Relaxed point defects in Mg3Ti2O7 (P-1)

Each is one defect in a periodic cell, named by the atoms that it adds and removes. Nearby atoms may have rearranged, and its site needn't be the most stable one. Unless it was free, the lattice is the bulk crystal's, which may come from another functional.

One interstitial H atom (HMg21O49Ti14, charge -1), loosely relaxed in r2SCAN:
85
Lattice="-5.9112 6.0697 -5.7269 2.6993 -8.6511 -4.9062 -9.5682 -4.4249 -0.5316" pbc="T T T"
Mg -12.743 -6.978 -11.136
O -11 -7.539 -10.174
Ti -9.97 -5.625 -10.085
O -6.813 -2.924 -10.009
Mg -12.645 -4.45 -9.502
O -8.481 -6.41 -9.225
H -9.299 -4.332 -9.168
Mg -7.344 -4.655 -9.122
O -4.318 -1.627 -9.062
Mg -1.963 -4.84 -8.811
O -11.068 -5.346 -8.376
O -6.691 -0.564 -8.296
O -5.573 -5.418 -8.1
O -0.264 -5.621 -7.762
Mg -10.311 -1.142 -7.574
O -9.069 0.494 -7.503
Mg -9.226 -5.99 -7.428
O -7.945 -4.418 -7.251
O -6.905 -9.196 -7.203
Mg -5 -1.334 -7.241
Mg -3.867 -6.17 -7.054
O -3.764 0.28 -7.134
O -2.633 -4.552 -6.979
Ti -11.749 -4.607 -6.778
Ti -12.818 0.37 -6.796
O -10.813 -2.883 -6.734
Ti -7.497 0.091 -6.591
O -9.689 -7.701 -6.547
O -6.56 1.793 -6.542
Ti -6.368 -4.776 -6.39
O -5.463 -3.068 -6.407
Ti -5.317 -9.581 -6.286
O -4.396 -7.877 -6.244
Ti -1.057 -4.971 -6.078
O -13.422 -1.39 -6.133
O -8.126 -1.607 -5.856
O -11.092 -0.382 -5.864
Mg -10.139 1.432 -5.906
O -9.173 3.247 -5.925
Mg -9.065 -3.429 -5.75
O -10.026 -5.219 -5.699
O -6.846 4.276 -5.651
Mg -7.95 -8.239 -5.601
O -6.977 -6.447 -5.612
O -5.814 -0.561 -5.558
Mg -4.826 1.232 -5.567
O -5.89 -11.243 -5.461
O -3.613 -10.193 -5.481
Mg -3.724 -3.599 -5.412
O -2.763 -1.824 -5.422
Mg -2.648 -8.449 -5.263
O -1.678 -6.648 -5.322
O -4.655 -5.403 -5.332
Ti -11.736 -2.068 -5.12
O 0.646 -5.62 -5.016
O -8.394 0.886 -4.957
Ti -7.48 2.608 -4.888
O -7.31 -3.948 -4.765
Ti -6.424 -2.224 -4.774
O -6.22 -8.797 -4.63
Ti -5.303 -7.075 -4.556
O -3.11 0.68 -4.58
O -1.977 -4.158 -4.434
Ti -1.036 -2.457 -4.383
Ti 0.028 -7.29 -4.253
O -10.16 -2.469 -4.195
Mg -8.952 -0.834 -4.138
O -9.029 -7.277 -4.005
O -5.903 2.188 -3.988
Mg -7.754 -5.678 -3.887
O -4.819 -2.628 -3.89
O -3.706 -7.508 -3.683
Mg -3.539 -1.05 -3.74
Mg -2.498 -5.883 -3.613
O -7.235 -1.589 -3.148
O -6.067 -6.44 -2.903
O -1.837 -1.816 -2.682
Mg -10.829 -2.158 -2.364
O -8.451 -5.363 -2.077
Mg -5.49 -2.385 -2.1
O -4.205 -0.767 -1.927
Mg -0.117 -2.549 -1.632
O -5.923 -4.051 -1.144
Ti -2.662 -1.165 -0.986
O -1.726 0.541 -0.964

One interstitial H atom (HMg42O98Ti28, charge +1), relaxed in r2SCAN:
169
Lattice="11.7547 -5.2512 0.8487 -3.2122 7.626 10.1295 -5.2632 -6.6817 10.2601" pbc="T T T"
O 1.75 -0.563 0.964
Ti 9.1 -3.898 1.524
Mg 6.596 -2.477 2.174
O 10.68 -4.308 2.446
H 1.313 0.677 2.839
O 2.957 -3.034 2.854
O 8.296 -3.244 3.219
O 0.582 -1.948 3.634
Mg 4.666 -3.801 3.914
O 5.909 -2.189 3.999
Mg 9.984 -4.002 4.272
Ti 2.147 -2.39 4.555
O 3.075 -0.684 4.597
O 4.175 -5.524 4.758
Ti 7.474 -2.599 4.914
Ti 8.571 -7.432 5.064
O 9.501 -5.731 5.113
Mg -0.525 -1.031 5.242
O 0.425 0.776 5.192
O 1.536 -4.052 5.318
O -1.467 -2.829 5.271
O 2.744 1.812 5.451
O 3.852 -3.03 5.612
Mg 4.814 -1.236 5.573
Mg 5.912 -6.07 5.729
O 6.873 -4.266 5.685
Mg 10.119 -1.422 5.931
O 9.19 -3.237 5.979
O 0.114 3.272 6.084
O 1.229 -1.567 6.189
Ti 2.156 0.129 6.247
Ti 3.257 -4.703 6.39
O 6.55 -1.773 6.541
Ti 7.476 -0.068 6.574
O 7.647 -6.616 6.701
Ti 8.575 -4.915 6.746
O -1.612 -0.086 6.811
O -0.5 -4.903 6.943
Mg -0.386 1.514 6.915
Mg 0.745 -3.291 7.035
O 3.728 -0.268 7.142
Mg 4.976 1.344 7.231
O 4.823 -5.11 7.299
Mg 6.067 -3.499 7.392
Mg 7.158 -8.341 7.545
O 9.05 -0.474 7.484
O -2.881 -3.857 7.751
O 1.345 0.778 7.929
O 2.443 -4.056 8.083
O 6.676 0.574 8.27
O 7.77 -4.27 8.439
Mg -2.285 0.212 8.64
O -1.037 1.821 8.734
Mg -1.155 -4.591 8.762
O 0.069 -2.993 8.867
O 1.166 -7.856 9.038
Mg 3.062 0.013 8.981
Mg 4.148 -4.828 9.131
O 4.304 1.627 9.065
O 5.391 -3.216 9.223
Mg 5.239 -9.671 9.292
Mg 8.372 -0.206 9.315
O 6.488 -8.06 9.383
Ti -3.7 -3.201 9.434
O -2.765 -1.514 9.485
O -1.654 -6.349 9.597
Ti 0.542 1.418 9.637
O 1.48 3.122 9.67
Ti 1.64 -3.411 9.779
O 2.571 -1.712 9.823
Ti 2.74 -8.259 9.95
O 3.664 -6.555 9.982
Ti 5.872 1.211 9.975
Ti 6.958 -3.625 10.132
Mg -3.211 7.617 10.131
O -4.278 -4.886 10.236
O 7.896 -1.928 10.173
O -1.166 4.568 10.221
O -3.081 0.976 10.349
Mg -2.127 2.769 10.297
Mg -1.016 -2.041 10.445
O -0.063 -0.247 10.406
O 1.026 -5.088 10.547
O -1.965 -3.853 10.504
O 1.148 5.616 10.513
Mg 0.099 -6.904 10.592
Mg 3.22 2.575 10.639
O 2.137 -9.93 10.727
O 5.268 -0.456 10.745
O 2.254 0.778 10.684
O 3.343 -4.061 10.838
Mg 4.305 -2.258 10.794
O 6.36 -5.297 10.909
O 4.459 -8.904 11.02
Mg 5.4 -7.09 10.953
O 7.587 0.564 11.028
Ti -2.513 -5.573 11.11
O -4.615 -2.392 11.079
Ti -3.685 -0.683 11.123
O -0.374 2.244 11.266
Ti 0.569 3.935 11.307
O 0.718 -2.593 11.412
Ti 1.651 -0.893 11.46
O 1.812 -7.437 11.578
Ti 2.74 -5.728 11.611
O 4.957 2.032 11.61
O 6.041 -2.803 11.766
Ti 6.976 -1.104 11.806
Mg -5.169 -4.091 11.9
O -3.204 3.736 11.866
Mg -1.965 5.33 11.937
O -2.113 -1.101 12.026
Mg -0.869 0.515 12.111
O -1.032 -5.917 12.167
O 2.134 3.539 12.21
Mg 0.228 -4.313 12.256
O 3.219 -1.302 12.369
O 4.306 -6.138 12.524
Mg 4.463 0.307 12.454
Mg 5.547 -4.527 12.607
O -4.496 -0.045 12.817
O -3.509 -5.136 13.014
O 0.838 -0.248 13.155
O 1.923 -5.082 13.306
O 6.172 -0.452 13.5
Mg -3.873 4.039 13.697
O -5.764 -3.82 13.772
Mg -2.781 -0.801 13.856
O -1.544 0.807 13.941
Mg -1.629 -5.661 14.043
O -0.458 -4.022 14.087
Mg 2.545 -1.008 14.2
O 3.79 0.6 14.286
Mg 3.623 -5.851 14.351
O 4.873 -4.241 14.442
Ti -5.316 0.613 14.495
O -4.375 2.305 14.539
O -3.284 -2.536 14.691
Ti -4.277 -4.168 14.828
Ti 0.03 0.4 14.848
Ti 1.121 -4.43 15.002
O 2.053 -2.733 15.045
O 3.139 -7.572 15.206
O -5.898 -1.067 15.29
Mg -2.624 1.775 15.503
O -0.579 -1.268 15.625
O -3.58 -0.031 15.572
Mg -1.533 -3.07 15.664
O 0.497 -6.106 15.766
O 1.739 -0.245 15.91
Mg 3.788 -3.276 16.015
O 4.756 -1.479 15.972
O 2.821 -5.08 16.059
O -6.227 1.427 16.133
Ti -5.29 3.131 16.169
Ti -4.19 -1.644 16.352
O -0.892 1.226 16.481
O 0.198 -3.616 16.634
Ti 1.136 -1.914 16.679
Mg -6.741 -0.287 16.975
O -2.629 -2.108 17.238
Mg -1.365 -0.498 17.337
O 2.704 -2.328 17.59
O -5.005 -1.064 18.029
O 0.329 -1.276 18.384
O -7.385 -0.024 18.819
Mg -3.275 -1.846 19.086
Ti -5.831 -0.488 19.719
O 1.548 -3.766 20.283

One interstitial H atom (HMg21O49Ti14, charge +1), loosely relaxed in HSE06:
85
Lattice="-5.9112 6.0697 -5.7269 2.6993 -8.6511 -4.9062 -9.5682 -4.4249 -0.5316" pbc="T T T"
Ti -10.03 -5.899 -10.319
O -11.032 -7.555 -10.213
O -6.791 -2.901 -10.017
Mg -12.668 -4.405 -9.526
O -8.561 -6.225 -9.27
Mg -7.294 -4.624 -9.171
O -4.299 -1.612 -9.053
O -11.023 -5.451 -8.421
H -11.465 -6.31 -8.331
O -6.67 -0.566 -8.273
O -5.59 -5.399 -8.121
Mg -10.292 -1.136 -7.577
O -9.044 0.466 -7.48
Mg -9.153 -5.986 -7.39
O -7.959 -4.357 -7.333
Mg -8.113 -10.809 -7.243
O -6.857 -9.206 -7.161
Mg -4.976 -1.331 -7.217
Mg -3.883 -6.167 -7.074
O -3.695 0.277 -7.12
O -2.614 -4.544 -6.986
Ti -12.836 0.215 -6.963
O -10.8 -2.866 -6.731
O -9.711 -7.694 -6.563
Ti -11.791 -4.485 -6.601
Ti -7.481 0.072 -6.578
O -6.568 1.774 -6.532
Ti -6.394 -4.761 -6.431
O -5.472 -3.063 -6.373
Ti -5.302 -9.598 -6.269
O -4.376 -7.9 -6.217
O -13.414 -1.398 -6.16
Ti -1.071 -4.962 -6.058
O -9.181 3.252 -5.965
O -11.112 -0.359 -5.863
Mg -10.113 1.436 -5.933
Mg -9.048 -3.394 -5.766
O -8.086 -1.588 -5.798
O -7.005 -6.424 -5.657
O -10.038 -5.196 -5.721
O -6.878 4.267 -5.685
Mg -7.962 -8.232 -5.595
Mg -4.85 1.242 -5.553
O -5.879 -11.267 -5.471
O -5.782 -0.569 -5.518
O -4.696 -5.409 -5.374
Mg -3.736 -3.607 -5.394
O -2.775 -1.797 -5.443
Mg -2.621 -8.43 -5.259
O -1.656 -6.625 -5.3
O -3.583 -10.248 -5.198
O 0.652 -5.614 -5.008
Ti -11.698 -1.959 -5.048
O -8.399 0.905 -4.95
Ti -7.487 2.61 -4.904
O -7.313 -3.932 -4.799
Ti -6.388 -2.239 -4.753
O -6.211 -8.77 -4.633
Ti -5.281 -7.073 -4.605
O -3.085 0.702 -4.563
O -1.977 -4.141 -4.449
Ti -1.058 -2.436 -4.392
Ti 0.045 -7.276 -4.233
O -10.153 -2.419 -4.189
Mg -8.875 -0.817 -4.09
O -9.068 -7.26 -4.035
Mg -7.809 -5.656 -3.954
O -5.92 2.21 -4.003
Mg -4.672 3.799 -3.922
O -4.83 -2.643 -3.846
O -3.732 -7.468 -3.694
Mg -3.585 -1.053 -3.727
Mg -2.464 -5.868 -3.589
O -12.516 -1.372 -3.407
O -7.186 -1.589 -3.042
O -6.107 -6.444 -2.887
O -1.87 -1.798 -2.71
O -8.468 -5.4 -2.104
Mg -5.473 -2.335 -2.027
O -4.229 -0.749 -1.903
Mg -0.18 -2.575 -1.668
O -5.965 -4.095 -1.191
Ti -2.665 -1.15 -1.002
O -1.737 0.546 -0.957
Mg -9.568 -4.422 -0.535

One interstitial H atom (HMg21O49Ti14, charge -1), loosely relaxed in HSE06:
85
Lattice="-5.9112 6.0697 -5.7269 2.6993 -8.6511 -4.9062 -9.5682 -4.4249 -0.5316" pbc="T T T"
Mg -12.74 -6.98 -11.134
O -10.998 -7.544 -10.179
Ti -9.97 -5.626 -10.089
O -6.803 -2.919 -10.015
Mg -12.643 -4.445 -9.5
O -8.492 -6.402 -9.232
H -9.327 -4.326 -9.17
Mg -7.342 -4.655 -9.127
O -4.326 -1.618 -9.066
Mg -1.958 -4.842 -8.81
O -11.052 -5.324 -8.379
O -6.69 -0.564 -8.296
O -5.575 -5.417 -8.104
O -0.261 -5.622 -7.76
Mg -10.32 -1.142 -7.578
O -9.057 0.482 -7.497
Mg -9.224 -5.998 -7.427
O -7.939 -4.422 -7.255
O -6.89 -9.208 -7.195
Mg -5.003 -1.336 -7.24
Mg -3.875 -6.173 -7.055
O -3.753 0.271 -7.127
O -2.622 -4.566 -6.974
Ti -11.746 -4.607 -6.781
Ti -12.824 0.371 -6.791
O -10.818 -2.886 -6.73
Ti -7.498 0.088 -6.59
O -9.695 -7.709 -6.541
O -6.564 1.785 -6.536
Ti -6.374 -4.777 -6.395
O -5.472 -3.072 -6.4
Ti -5.315 -9.586 -6.279
O -4.401 -7.883 -6.237
Ti -1.058 -4.975 -6.08
O -13.412 -1.39 -6.129
O -8.118 -1.603 -5.851
O -11.103 -0.386 -5.87
Mg -10.141 1.432 -5.905
O -9.164 3.25 -5.926
Mg -9.068 -3.427 -5.752
O -10.033 -5.224 -5.705
O -6.855 4.27 -5.654
Mg -7.95 -8.241 -5.6
O -6.97 -6.442 -5.612
O -5.822 -0.565 -5.559
Mg -4.826 1.232 -5.566
O -5.883 -11.238 -5.453
O -3.613 -10.198 -5.476
Mg -3.726 -3.598 -5.412
O -2.756 -1.817 -5.422
Mg -2.644 -8.449 -5.264
O -1.667 -6.645 -5.317
O -4.668 -5.405 -5.339
Ti -11.736 -2.065 -5.119
O 0.638 -5.625 -5.017
O -8.39 0.891 -4.962
Ti -7.479 2.609 -4.888
O -7.307 -3.94 -4.773
Ti -6.426 -2.22 -4.768
O -6.214 -8.789 -4.634
Ti -5.302 -7.07 -4.554
O -3.101 0.686 -4.586
O -1.972 -4.152 -4.44
Ti -1.035 -2.454 -4.38
Ti 0.032 -7.288 -4.25
O -10.173 -2.458 -4.199
Mg -8.945 -0.833 -4.136
O -9.04 -7.266 -4.01
O -5.915 2.197 -3.992
Mg -7.751 -5.674 -3.89
O -4.831 -2.616 -3.894
O -3.715 -7.499 -3.69
Mg -3.535 -1.046 -3.741
Mg -2.493 -5.881 -3.612
O -7.234 -1.59 -3.144
O -6.067 -6.439 -2.91
O -1.836 -1.816 -2.683
Mg -10.831 -2.162 -2.362
O -8.441 -5.372 -2.073
Mg -5.492 -2.391 -2.097
O -4.192 -0.777 -1.922
Mg -0.12 -2.552 -1.631
O -5.928 -4.062 -1.144
Ti -2.66 -1.167 -0.988
O -1.73 0.536 -0.956

One interstitial H atom (HMg21O49Ti14, atomic moments summing to 0.9 μB), loosely relaxed in HSE06:
85
Lattice="-5.9112 6.0697 -5.7269 2.6993 -8.6511 -4.9062 -9.5682 -4.4249 -0.5316" pbc="T T T"
Ti -10.035 -5.897 -10.323
O -11.024 -7.562 -10.21
O -6.789 -2.901 -10.009
Mg -12.653 -4.402 -9.497
O -8.565 -6.215 -9.266
Mg -7.293 -4.624 -9.17
O -4.29 -1.613 -9.05
O -11.029 -5.46 -8.416
H -11.478 -6.314 -8.305
O -6.664 -0.566 -8.266
O -5.591 -5.4 -8.117
O -0.264 -5.58 -7.717
Mg -10.278 -1.096 -7.59
O -9.027 0.491 -7.493
Mg -9.181 -5.965 -7.391
O -7.957 -4.357 -7.334
O -6.865 -9.204 -7.16
Mg -4.962 -1.318 -7.214
Mg -3.88 -6.157 -7.075
O -3.706 0.291 -7.108
O -2.623 -4.541 -6.985
Ti -12.811 0.205 -6.939
O -10.727 -2.834 -6.801
O -9.709 -7.678 -6.559
Ti -11.786 -4.45 -6.555
Ti -7.478 0.075 -6.577
O -6.567 1.779 -6.527
Ti -6.392 -4.759 -6.428
O -5.469 -3.056 -6.375
Ti -5.314 -9.587 -6.265
O -4.378 -7.895 -6.226
O -13.424 -1.412 -6.18
Ti -1.043 -4.982 -6.107
O -9.177 3.25 -5.953
O -11.136 -0.305 -5.928
Mg -10.122 1.442 -5.938
Mg -9.04 -3.387 -5.777
O -8.082 -1.583 -5.803
O -7.006 -6.421 -5.657
O -10.036 -5.183 -5.702
O -6.883 4.269 -5.683
Mg -7.974 -8.228 -5.582
O -5.874 -11.261 -5.458
O -5.795 -0.574 -5.52
Mg -4.855 1.227 -5.539
O -4.702 -5.404 -5.381
Mg -3.72 -3.612 -5.4
O -2.759 -1.829 -5.421
Mg -2.618 -8.425 -5.26
O -1.645 -6.635 -5.298
O -3.59 -10.233 -5.189
Ti -11.668 -2.078 -5.175
O 0.659 -5.616 -4.999
O -8.405 0.902 -4.946
Ti -7.484 2.609 -4.907
O -7.313 -3.934 -4.802
Ti -6.391 -2.241 -4.758
O -6.215 -8.767 -4.629
Ti -5.289 -7.064 -4.601
O -3.172 0.662 -4.509
O -1.982 -4.143 -4.429
Ti -1.074 -2.461 -4.414
Ti 0.058 -7.279 -4.241
O -10.134 -2.448 -4.191
Mg -8.902 -0.834 -4.099
O -9.068 -7.264 -4.032
O -5.92 2.215 -4.001
Mg -7.828 -5.653 -3.949
Mg -4.613 3.772 -3.905
O -4.844 -2.653 -3.839
O -3.725 -7.446 -3.707
Mg -3.582 -1.086 -3.718
Mg -2.436 -5.866 -3.596
O -7.195 -1.585 -3.043
O -6.105 -6.431 -2.912
O -1.869 -1.801 -2.684
Mg -10.848 -2.152 -2.38
O -8.465 -5.392 -2.099
Mg -5.497 -2.316 -2.027
O -4.234 -0.761 -1.894
Mg -0.162 -2.569 -1.666
O -5.975 -4.064 -1.2
Ti -2.656 -1.154 -1.006
O -1.732 0.549 -0.957
Mg -9.554 -4.425 -0.543
